Relaxed surfaces of GeSiBr (P63/mmc)

Miller indices refer to the conventional cell with roughly a = 4.0 Å, c = 23.2 Å. A slab's termination, or an adsorbate's site, needn't be the most stable one. Unless it was free, the lattice is the bulk crystal's, which may come from another functional.

A (0001) slab (4 Br, 4 Ge and 4 Si atoms), relaxed in r2SCAN:
12
Lattice="3.949 0 0 -1.9745 3.4199 0 0 0 34.0008" pbc="T T F"
Br 1.974 1.14 6.953
Si 1.974 1.14 9.18
Ge 0 0 9.947
Ge 0 0 12.419
Si 1.974 1.14 13.186
Br 1.974 1.14 15.416
Br 0 2.28 18.585
Si 0 2.28 20.815
Ge 0 0 21.581
Ge 0 0 24.054
Si 0 2.28 24.821
Br 0 2.28 27.048
